Relaxed structures from a DFT study of the reaction SiH3CH3(g) → SiH2CH3* + H* (dissociative adsorption) at the two atoms of one dimer (bare Si and bare Si) on clean Si0.5Ge0.5(001)-2×1, strained to the lattice of Si (−2.0%)

They can include metastable forms and reference structures, such as a clean host or a free molecule. Learned potentials proposed many of the starting structures, and made any amorphous part.

A slab (CGe55H38Si58), relaxed in r2SCAN+rVV10 with the first 64 atoms held:
152
Lattice="15.3748 0 0 0 15.3748 0 0 0 27.5" pbc="T T F"
H 1.922 0.803 6.033
H 5.766 0.766 6
H 9.609 0.803 6.033
H 13.453 0.766 6
H 1.922 3.04 6.033
H 9.609 3.04 6.033
H 5.766 3.078 6
H 13.453 3.078 6
H 1.922 4.647 6.033
H 5.766 4.647 6.033
H 9.609 4.61 6
H 13.453 4.61 6
H 1.922 6.884 6.033
H 5.766 6.884 6.033
H 9.609 6.921 6
H 13.453 6.921 6
H 1.922 8.453 6
H 5.766 8.453 6
H 9.609 8.453 6
H 13.453 8.491 6.033
H 13.453 10.728 6.033
H 1.922 10.765 6
H 5.766 10.765 6
H 9.609 10.765 6
H 1.922 12.335 6.033
H 5.766 12.335 6.033
H 9.609 12.297 6
H 13.453 12.335 6.033
H 1.922 14.571 6.033
H 5.766 14.571 6.033
H 9.609 14.609 6
H 13.453 14.571 6.033
Si 1.922 1.922 7.018
Ge 5.766 1.922 7.018
Si 9.609 1.922 7.018
Ge 13.453 1.922 7.018
Si 1.922 5.766 7.018
Si 5.766 5.766 7.018
Ge 9.609 5.766 7.018
Ge 13.453 5.766 7.018
Ge 1.922 9.609 7.018
Ge 5.766 9.609 7.018
Ge 9.609 9.609 7.018
Si 13.453 9.609 7.018
Si 1.922 13.453 7.018
Si 5.766 13.453 7.018
Ge 9.609 13.453 7.018
Si 13.453 13.453 7.018
Si 0 1.922 8.424
Ge 3.844 1.922 8.424
Si 7.687 1.922 8.424
Ge 11.531 1.922 8.424
Ge 0 5.766 8.424
Si 3.844 5.766 8.424
Ge 7.687 5.766 8.424
Ge 11.531 5.766 8.424
Ge 0 9.609 8.424
Si 3.844 9.609 8.424
Si 7.687 9.609 8.424
Si 11.531 9.609 8.424
Ge 0 13.453 8.424
Ge 3.844 13.453 8.424
Si 7.687 13.453 8.424
Si 11.531 13.453 8.424
Si 7.667 0.001 9.791
Si 15.317 0.028 9.813
Ge 7.679 3.818 9.836
Si 11.611 3.844 9.822
Ge 15.336 3.815 9.843
Si 3.899 3.868 9.79
Ge 3.827 7.688 9.82
Ge 11.53 7.722 9.844
Si 15.342 7.686 9.823
Ge 3.885 11.501 9.838
Si 7.698 11.528 9.769
Si 11.561 11.532 9.776
Si 15.369 11.532 9.815
Ge 3.832 -0.001 9.871
Ge 7.655 7.713 9.851
Ge 11.545 15.342 9.858
Si 1.847 0.028 11.146
Ge 1.982 3.814 11.144
Si 1.866 7.718 11.141
Si 1.91 11.511 11.118
Si 9.623 11.537 11.076
Ge 9.68 3.813 11.156
Si 9.591 7.74 11.186
Si 9.56 15.36 11.154
Si 13.462 -0.001 11.296
Ge 5.753 3.844 11.322
Si 13.447 3.823 11.305
Ge 5.727 7.695 11.35
Ge 13.466 7.71 11.314
Ge 5.844 11.515 11.302
Ge 13.47 11.541 11.272
Ge 5.786 15.367 11.317
Si 1.917 1.895 12.525
Si 9.596 1.879 12.513
Ge 1.912 5.789 12.534
Ge 9.625 5.799 12.534
Si 1.905 9.629 12.468
Si 9.604 9.671 12.478
Ge 1.905 13.448 12.493
Si 9.591 13.421 12.451
Si 13.426 1.912 12.679
Si 13.484 9.632 12.737
Si 13.492 13.475 12.705
Ge 5.718 1.917 12.816
Ge 13.471 5.741 12.772
Ge 5.757 5.762 12.831
Ge 5.769 9.616 12.839
Ge 5.791 13.433 12.809
Ge 0.024 1.849 14.032
Si 0.096 9.54 14
Si 3.675 9.702 14.035
Ge 11.463 9.705 14.028
Ge 11.467 13.298 13.983
Ge 7.8 1.781 14.099
Si 3.682 1.998 14.083
Ge 11.462 2.064 14.052
Si 0.079 5.91 14.107
Si 7.839 9.528 14.076
Si 3.744 13.277 14.077
Si 7.843 13.527 14.058
Si 0.044 13.562 14.066
Ge 3.75 5.641 14.221
Ge 11.48 5.628 14.188
Ge 7.805 5.909 14.154
Si 0.918 3.882 14.827
Si 2.789 7.7 14.818
Si 10.547 7.685 14.825
Si 8.728 11.529 14.821
Si 0.946 11.557 14.777
Ge 10.56 15.351 14.848
Ge 2.853 15.309 14.883
Ge 8.686 3.835 15.091
Si 0.561 7.759 15.513
Si 8.344 7.774 15.6
Si 8.28 15.294 15.59
Ge 3.164 3.749 15.734
Si 11.064 3.795 15.711
Ge 3.218 11.486 15.659
Ge 11.01 11.524 15.699
Ge 0.469 15.364 15.686
H 5.681 1.888 16.812
H 8.048 3.778 16.888
H 5.949 4.95 16.953
Si 6.738 3.935 17.685
C 5.939 2.268 17.802
H 6.604 1.549 18.281
H 5.018 2.342 18.385
H 7.204 4.465 18.988

A slab (CGe55H38Si58), relaxed in r2SCAN+rVV10 with the first 64 atoms held:
152
Lattice="15.3748 0 0 0 15.3748 0 0 0 27.5" pbc="T T F"
H 1.922 0.803 6.033
H 5.766 0.766 6
H 9.609 0.803 6.033
H 13.453 0.766 6
H 1.922 3.04 6.033
H 9.609 3.04 6.033
H 5.766 3.078 6
H 13.453 3.078 6
H 1.922 4.647 6.033
H 5.766 4.647 6.033
H 9.609 4.61 6
H 13.453 4.61 6
H 1.922 6.884 6.033
H 5.766 6.884 6.033
H 9.609 6.921 6
H 13.453 6.921 6
H 1.922 8.453 6
H 5.766 8.453 6
H 9.609 8.453 6
H 13.453 8.491 6.033
H 13.453 10.728 6.033
H 1.922 10.765 6
H 5.766 10.765 6
H 9.609 10.765 6
H 1.922 12.335 6.033
H 5.766 12.335 6.033
H 9.609 12.297 6
H 13.453 12.335 6.033
H 1.922 14.571 6.033
H 5.766 14.571 6.033
H 9.609 14.609 6
H 13.453 14.571 6.033
Si 1.922 1.922 7.018
Ge 5.766 1.922 7.018
Si 9.609 1.922 7.018
Ge 13.453 1.922 7.018
Si 1.922 5.766 7.018
Si 5.766 5.766 7.018
Ge 9.609 5.766 7.018
Ge 13.453 5.766 7.018
Ge 1.922 9.609 7.018
Ge 5.766 9.609 7.018
Ge 9.609 9.609 7.018
Si 13.453 9.609 7.018
Si 1.922 13.453 7.018
Si 5.766 13.453 7.018
Ge 9.609 13.453 7.018
Si 13.453 13.453 7.018
Si 0 1.922 8.424
Ge 3.844 1.922 8.424
Si 7.687 1.922 8.424
Ge 11.531 1.922 8.424
Ge 0 5.766 8.424
Si 3.844 5.766 8.424
Ge 7.687 5.766 8.424
Ge 11.531 5.766 8.424
Ge 0 9.609 8.424
Si 3.844 9.609 8.424
Si 7.687 9.609 8.424
Si 11.531 9.609 8.424
Ge 0 13.453 8.424
Ge 3.844 13.453 8.424
Si 7.687 13.453 8.424
Si 11.531 13.453 8.424
Si 7.668 0 9.79
Si 15.316 0.028 9.816
Ge 7.68 3.819 9.836
Si 11.613 3.845 9.823
Ge 15.335 3.815 9.845
Si 3.897 3.869 9.789
Ge 3.826 7.688 9.818
Ge 11.532 7.72 9.846
Si 15.341 7.684 9.825
Ge 3.883 11.502 9.837
Si 7.698 11.529 9.769
Si 11.563 11.533 9.776
Si 15.368 11.533 9.815
Ge 7.656 7.713 9.851
Ge 11.549 15.341 9.859
Ge 3.828 15.372 9.869
Si 1.847 0.027 11.148
Ge 1.982 3.813 11.145
Si 1.866 7.714 11.142
Si 1.909 11.51 11.118
Si 9.624 11.539 11.074
Ge 9.682 3.815 11.157
Si 9.592 7.736 11.186
Si 9.563 15.356 11.15
Si 13.463 0.004 11.303
Ge 5.751 3.846 11.318
Si 13.447 3.823 11.31
Ge 5.726 7.696 11.346
Ge 13.467 7.705 11.321
Ge 5.842 11.516 11.299
Ge 13.471 11.545 11.273
Ge 5.783 15.364 11.309
Si 1.92 1.895 12.524
Si 9.602 1.875 12.504
Ge 1.913 5.786 12.539
Ge 9.624 5.798 12.543
Si 1.904 9.626 12.466
Si 9.608 9.672 12.469
Ge 1.907 13.445 12.495
Si 9.59 13.42 12.454
Si 13.428 1.918 12.692
Si 13.487 9.634 12.735
Si 13.492 13.478 12.71
Ge 5.712 1.915 12.802
Ge 13.473 5.736 12.786
Ge 5.753 5.765 12.828
Ge 5.765 9.617 12.834
Ge 5.787 13.434 12.806
Ge 0.035 1.868 14.037
Si 0.098 9.546 13.998
Si 3.673 9.696 14.033
Ge 11.465 9.708 14.022
Ge 11.465 13.302 13.989
Ge 7.796 1.781 14.068
Si 3.686 1.991 14.08
Ge 11.455 2.059 14.06
Si 0.085 5.912 14.123
Si 7.84 9.545 14.058
Si 3.745 13.272 14.082
Si 7.836 13.538 14.06
Si 0.046 13.572 14.07
Ge 3.755 5.633 14.226
Ge 11.476 5.621 14.203
Ge 7.796 5.919 14.156
Si 2.789 7.693 14.818
Si 10.549 7.688 14.818
Si 8.727 11.543 14.816
Si 0.945 11.565 14.777
Si 0.947 3.891 14.851
Ge 2.856 15.305 14.886
Ge 10.54 15.35 14.853
Ge 8.658 3.83 15.078
Si 0.562 7.768 15.522
Si 8.346 7.799 15.583
Si 8.253 15.314 15.585
Ge 0.474 -0.001 15.688
Si 11.031 3.786 15.721
Ge 3.215 11.479 15.661
Ge 11.008 11.522 15.698
Ge 3.206 3.736 15.75
H 7.762 3.557 16.741
H 6.22 5.313 17.299
Si 7.217 4.406 17.909
H 9.109 5.972 18.04
C 8.642 5.262 18.724
H 6.558 3.392 18.764
H 9.396 4.542 19.046
H 8.294 5.816 19.598

A slab (CGe55H38Si58), relaxed in r2SCAN+rVV10 with the first 64 atoms held:
152
Lattice="15.3748 0 0 0 15.3748 0 0 0 27.5" pbc="T T F"
H 1.922 0.803 6.033
H 5.766 0.766 6
H 9.609 0.803 6.033
H 13.453 0.766 6
H 1.922 3.04 6.033
H 9.609 3.04 6.033
H 5.766 3.078 6
H 13.453 3.078 6
H 1.922 4.647 6.033
H 5.766 4.647 6.033
H 9.609 4.61 6
H 13.453 4.61 6
H 1.922 6.884 6.033
H 5.766 6.884 6.033
H 9.609 6.921 6
H 13.453 6.921 6
H 1.922 8.453 6
H 5.766 8.453 6
H 9.609 8.453 6
H 13.453 8.491 6.033
H 13.453 10.728 6.033
H 1.922 10.765 6
H 5.766 10.765 6
H 9.609 10.765 6
H 1.922 12.335 6.033
H 5.766 12.335 6.033
H 9.609 12.297 6
H 13.453 12.335 6.033
H 1.922 14.571 6.033
H 5.766 14.571 6.033
H 9.609 14.609 6
H 13.453 14.571 6.033
Si 1.922 1.922 7.018
Ge 5.766 1.922 7.018
Si 9.609 1.922 7.018
Ge 13.453 1.922 7.018
Si 1.922 5.766 7.018
Si 5.766 5.766 7.018
Ge 9.609 5.766 7.018
Ge 13.453 5.766 7.018
Ge 1.922 9.609 7.018
Ge 5.766 9.609 7.018
Ge 9.609 9.609 7.018
Si 13.453 9.609 7.018
Si 1.922 13.453 7.018
Si 5.766 13.453 7.018
Ge 9.609 13.453 7.018
Si 13.453 13.453 7.018
Si 0 1.922 8.424
Ge 3.844 1.922 8.424
Si 7.687 1.922 8.424
Ge 11.531 1.922 8.424
Ge 0 5.766 8.424
Si 3.844 5.766 8.424
Ge 7.687 5.766 8.424
Ge 11.531 5.766 8.424
Ge 0 9.609 8.424
Si 3.844 9.609 8.424
Si 7.687 9.609 8.424
Si 11.531 9.609 8.424
Ge 0 13.453 8.424
Ge 3.844 13.453 8.424
Si 7.687 13.453 8.424
Si 11.531 13.453 8.424
Si 7.668 -0.001 9.789
Si 15.317 0.029 9.815
Ge 7.68 3.816 9.833
Si 11.609 3.846 9.829
Ge 15.332 3.816 9.847
Si 3.9 3.869 9.789
Ge 3.825 7.688 9.817
Ge 7.652 7.713 9.845
Ge 11.53 7.719 9.846
Si 15.341 7.685 9.824
Ge 3.884 11.502 9.837
Si 7.7 11.529 9.768
Si 11.561 11.532 9.778
Si 15.367 11.532 9.817
Ge 11.548 15.343 9.86
Ge 3.831 15.373 9.871
Si 1.847 0.026 11.147
Ge 1.983 3.813 11.143
Si 1.866 7.714 11.14
Si 1.91 11.51 11.117
Si 9.623 11.529 11.079
Ge 9.674 3.803 11.165
Si 9.584 7.727 11.178
Si 9.56 15.35 11.151
Si 13.465 0.007 11.303
Ge 5.757 3.842 11.316
Si 13.445 3.832 11.316
Ge 5.725 7.699 11.341
Ge 13.468 7.712 11.319
Ge 5.846 11.519 11.296
Ge 13.469 11.544 11.277
Ge 5.786 15.364 11.312
Si 1.926 1.894 12.521
Si 9.6 1.864 12.517
Ge 1.927 5.787 12.537
Ge 9.632 5.787 12.536
Si 1.908 9.625 12.465
Si 9.601 9.656 12.465
Ge 1.909 13.444 12.495
Si 9.593 13.414 12.453
Si 13.438 1.922 12.692
Si 13.483 9.633 12.744
Si 13.494 13.482 12.71
Ge 5.723 1.914 12.806
Ge 5.777 5.765 12.815
Ge 13.482 5.752 12.794
Ge 5.779 9.621 12.826
Ge 5.795 13.434 12.807
Ge 0.043 1.874 14.036
Si 0.103 9.553 13.998
Si 3.689 9.704 14.02
Ge 11.441 9.709 14.002
Ge 11.467 13.313 13.987
Ge 7.791 1.782 14.108
Si 3.692 1.989 14.077
Ge 11.467 2.06 14.061
Si 0.101 5.919 14.123
Si 7.844 9.527 14.064
Si 3.75 13.271 14.079
Si 7.844 13.537 14.061
Si 0.047 13.578 14.071
Ge 3.781 5.624 14.214
Ge 11.456 5.682 14.17
Ge 7.795 5.954 14.176
Si 0.961 3.896 14.845
Si 2.836 7.691 14.799
Si 8.726 11.534 14.805
Si 0.95 11.573 14.775
Ge 2.86 15.304 14.883
Ge 10.549 15.358 14.868
Ge 8.711 3.859 14.968
Si 10.596 7.732 15.012
Si 0.616 7.775 15.506
Si 8.264 15.299 15.606
Ge 0.479 0.005 15.688
Ge 3.219 3.737 15.747
Si 11.012 3.825 15.658
Si 8.291 7.81 15.656
Ge 3.222 11.478 15.656
Ge 11.002 11.52 15.677
H 13.313 8.994 16.632
H 11.183 7.862 16.683
H 13.489 5.917 16.842
Si 12.507 8.085 17.473
C 13.242 6.416 17.78
H 12.553 5.782 18.338
H 14.166 6.528 18.353
H 12.016 8.763 18.695
